Relaxed structures: F-43m BN(110) on C2/c Nb2O5(100)

6 cells of BN(110) on 2 of Nb2O5(100), with [1-10] along [010]; the film is strained by +2.4% and −4.7% in the plane and −0.4% along its normal. The learned potential PET-MAD placed the film on the substrate, for up to three pairs of terminations. DFT then relaxed up to 6 Å on each side of the interface, with the rest of the substrate held and the rest of the film rigid, and the same atoms of each slab alone.

The strained slab of F-43m BN(110) alone (66 B and 66 N atoms), relaxed in r2SCAN+rVV10:
132
Lattice="4.868 0 0 0 11.0894 0 0 0 25.92" pbc="T T F"
N 0.787 2.006 6.617
N 3.222 2.004 6.618
N 0.787 5.702 6.614
N 3.222 5.702 6.615
N 0.789 9.396 6.617
N 3.224 9.397 6.614
B 2.004 1.307 6.831
B 4.439 1.308 6.832
B 2.005 5.005 6.828
B 4.439 5.004 6.828
B 2.007 8.7 6.83
B 4.44 8.698 6.829
N 2.006 0.19 7.845
N 4.438 0.189 7.845
B 0.788 2.99 7.816
B 3.222 2.99 7.817
N 2.005 3.889 7.843
N 4.439 3.888 7.842
B 0.789 6.683 7.816
B 3.223 6.686 7.815
N 2.005 7.583 7.843
N 4.441 7.582 7.844
B 0.788 10.382 7.816
B 3.222 10.379 7.816
B 2.005 1.14 9.164
B 4.44 1.14 9.164
N 0.788 2.063 9.152
N 3.222 2.061 9.153
B 2.006 4.837 9.164
B 4.438 4.836 9.164
N 0.787 5.758 9.153
N 3.223 5.76 9.152
B 2.007 8.533 9.164
B 4.442 8.533 9.163
N 0.79 9.455 9.152
N 3.225 9.454 9.154
N 2.005 0.209 10.418
N 4.439 0.209 10.418
B 0.789 2.977 10.418
B 3.223 2.977 10.418
N 2.005 3.905 10.418
N 4.439 3.905 10.418
B 0.789 6.673 10.418
B 3.223 6.673 10.418
N 2.005 7.602 10.418
N 4.439 7.602 10.418
B 0.789 10.37 10.418
B 3.223 10.37 10.418
B 2.006 1.129 11.689
B 4.44 1.129 11.689
N 0.788 2.057 11.689
N 3.222 2.057 11.689
B 2.006 4.825 11.689
B 4.44 4.825 11.689
N 0.788 5.754 11.689
N 3.222 5.754 11.689
B 2.006 8.522 11.689
B 4.44 8.522 11.689
N 0.788 9.45 11.689
N 3.222 9.45 11.689
N 2.005 0.209 12.961
N 4.439 0.209 12.961
B 0.789 2.977 12.961
B 3.223 2.977 12.961
N 2.005 3.905 12.961
N 4.439 3.905 12.961
B 0.789 6.673 12.961
B 3.223 6.673 12.961
N 2.005 7.602 12.961
N 4.439 7.602 12.961
B 0.789 10.37 12.961
B 3.223 10.37 12.961
B 2.006 1.129 14.232
B 4.44 1.129 14.232
N 0.788 2.057 14.232
N 3.222 2.057 14.232
B 2.006 4.825 14.232
B 4.44 4.825 14.232
N 0.788 5.754 14.232
N 3.222 5.754 14.232
B 2.006 8.522 14.232
B 4.44 8.522 14.232
N 0.788 9.45 14.232
N 3.222 9.45 14.232
N 2.005 0.209 15.504
N 4.439 0.209 15.504
B 0.789 2.977 15.504
B 3.223 2.977 15.504
N 2.005 3.905 15.504
N 4.439 3.905 15.504
B 0.789 6.673 15.504
B 3.223 6.673 15.504
N 2.005 7.602 15.504
N 4.439 7.602 15.504
B 0.789 10.37 15.504
B 3.223 10.37 15.504
B 2.006 1.133 16.749
B 4.44 1.133 16.749
B 2.006 4.829 16.749
B 4.44 4.829 16.749
B 2.006 8.525 16.749
B 4.44 8.525 16.749
N 0.788 2.058 16.765
N 3.222 2.058 16.765
N 0.788 5.755 16.765
N 3.222 5.755 16.765
N 0.788 9.451 16.765
N 3.222 9.451 16.765
N 2.005 0.187 18.071
N 4.439 0.187 18.071
B 0.788 2.983 18.088
B 3.222 2.983 18.088
N 2.005 3.884 18.071
N 4.439 3.884 18.071
B 0.788 6.679 18.088
B 3.222 6.679 18.088
N 2.005 7.58 18.071
N 4.439 7.58 18.071
B 0.788 10.376 18.088
B 3.222 10.376 18.088
B 2.005 1.318 19.076
B 4.439 1.318 19.076
B 2.005 5.015 19.076
B 4.439 5.015 19.076
B 2.005 8.711 19.076
B 4.439 8.711 19.076
N 0.788 2.009 19.303
N 3.222 2.009 19.303
N 0.788 5.706 19.303
N 3.222 5.706 19.303
N 0.788 9.402 19.303
N 3.222 9.402 19.303
